Relaxed point defects in C41Si39 (P-4)

Each is one defect in a periodic cell, named by the atoms that it adds and removes. Nearby atoms may have rearranged, and its site needn't be the most stable one. Unless it was free, the lattice is the bulk crystal's, which may come from another functional.

One Si vacancy (C82Si77), relaxed in r2SCAN:
159
Lattice="0 0 8.6772 13.7218 0 17.3544 0 13.7218 17.3544" pbc="T T T"
C 1.217 0.616 5.312
C 0.031 3.371 5.49
Si 0.701 1.941 6.559
C 3.36 0.218 7.66
C 2.18 2.579 7.66
C 3.082 1.555 8.393
Si 1.41 4.013 8.701
Si 0.017 6.83 8.692
C 3.995 2.013 9.592
C 0.063 3.268 9.803
C 2.739 4.804 9.76
Si 4.749 0.707 10.795
Si 3.402 3.402 10.799
Si 0.777 1.843 10.93
Si 2.052 6.176 10.855
C 3.423 0.04 11.942
C 6.142 1.393 11.887
C 2.076 2.735 11.945
C 4.783 4.109 11.894
C 0.694 5.462 11.95
Si 6.841 0.019 12.993
Si 2.714 1.369 13.031
Si 5.471 2.752 12.993
Si 1.379 4.086 13.039
Si 4.103 5.496 13.003
Si 0.005 6.85 13.027
C 8.231 0.692 14.072
C 4.104 2.069 14.094
C 6.85 3.437 14.09
C 2.743 4.802 14.112
C 1.367 7.557 14.118
Si 4.796 0.728 15.183
Si 7.554 2.064 15.171
Si 3.447 3.427 15.186
Si 6.172 4.82 15.176
Si 2.057 6.173 15.201
Si 0.678 8.939 15.2
C 6.182 1.387 16.256
C 8.928 2.74 16.27
C 4.801 4.143 16.263
C 0.712 5.426 16.296
C 3.414 6.898 16.28
C 2.02 9.683 16.294
Si 6.858 0.013 17.344
Si 9.624 1.361 17.348
Si 5.482 2.758 17.324
Si 8.235 4.118 17.35
Si 4.106 5.513 17.355
Si 2.718 8.283 17.367
Si 1.312 11.083 17.384
C 8.237 0.689 18.426
C 6.849 3.44 18.43
C 9.615 4.786 18.445
C 5.474 6.208 18.441
C 11.002 2.033 18.462
C 1.367 7.561 18.456
C 4.08 8.992 18.451
C 2.645 11.824 18.479
Si 11.734 0.653 19.511
Si 7.543 2.065 19.508
Si 10.31 3.409 19.532
Si 6.164 4.819 19.514
Si 8.924 6.169 19.521
Si 4.781 7.591 19.526
Si 0.679 8.945 19.539
Si 3.379 10.39 19.538
Si 1.932 13.25 19.607
C 8.92 2.74 20.602
C 11.704 4.05 20.626
C 7.542 5.495 20.605
C 3.414 6.891 20.613
C 6.163 8.26 20.61
C 2.026 9.682 20.63
C 4.776 11.022 20.621
C 13.112 1.188 20.745
C 0.581 12.527 20.746
Si 9.622 1.364 21.672
Si 12.401 2.665 21.727
Si 8.234 4.116 21.689
Si 11.002 5.454 21.699
Si 6.854 6.875 21.688
Si 2.725 8.276 21.704
Si 5.473 9.639 21.696
Si 1.335 11.071 21.73
Si 4.085 12.394 21.712
C 10.988 2.041 22.783
C 9.616 4.788 22.782
C 5.476 6.192 22.769
C 8.233 7.551 22.777
C 4.097 8.964 22.792
C 6.855 10.318 22.781
C 2.708 11.737 22.843
Si 11.695 0.654 23.828
Si 10.309 3.41 23.868
Si 13.057 4.76 23.888
Si 8.927 6.171 23.86
Si 4.786 7.575 23.862
Si 7.541 8.933 23.859
Si 3.4 10.346 23.886
Si 6.156 11.695 23.868
Si 1.967 13.131 23.913
C 7.545 5.501 24.945
C 6.156 8.269 24.949
C 8.923 9.605 24.941
C 13.072 1.167 25.042
C 11.701 4.046 24.968
C 10.308 6.837 24.951
C 4.756 11.058 24.967
C 0.541 12.506 25.042
Si 11.001 5.446 26.037
Si 6.852 6.883 26.029
Si 9.614 8.224 26.027
Si 5.461 9.659 26.036
Si 8.233 10.984 26.022
Si 12.397 2.639 26.059
Si 4.044 12.463 26.052
C 12.378 6.116 27.129
C 8.234 7.552 27.116
C 10.989 8.906 27.112
C 6.852 10.313 27.116
C 9.616 11.665 27.102
C 5.473 13.06 27.107
Si 13.078 4.716 28.216
Si 11.681 7.519 28.201
Si 7.542 8.933 28.198
Si 10.298 10.289 28.188
Si 6.157 11.688 28.199
Si 8.924 13.037 28.185
C 11.672 10.998 29.25
C 10.306 6.837 29.287
C 13.04 8.228 29.293
C 8.924 9.608 29.282
C 7.543 12.364 29.275
Si 11.021 12.37 30.337
Si 9.613 8.225 30.365
Si 12.354 9.618 30.359
Si 8.24 10.993 30.363
C 10.986 8.914 31.447
C 9.636 11.68 31.439
C 12.367 6.146 31.472
C 13.715 10.308 31.467
C 5.472 13.065 31.459
Si 11.676 7.535 32.543
Si 10.296 10.29 32.526
Si 13.029 11.707 32.507
Si 8.917 13.041 32.518
C 13.046 8.22 33.64
C 11.667 10.984 33.595
C 7.546 12.361 33.615
C 10.301 13.713 33.588
C 13.365 13.546 34.439
Si 12.357 9.615 34.711
Si 10.983 12.35 34.672
C 12.455 13.089 35.632
C 13.717 10.325 35.822
Si 13.05 11.74 36.868
C 10.315 13.711 37.923
C 13.692 13.711 39.063
C 12.479 13.101 40.011
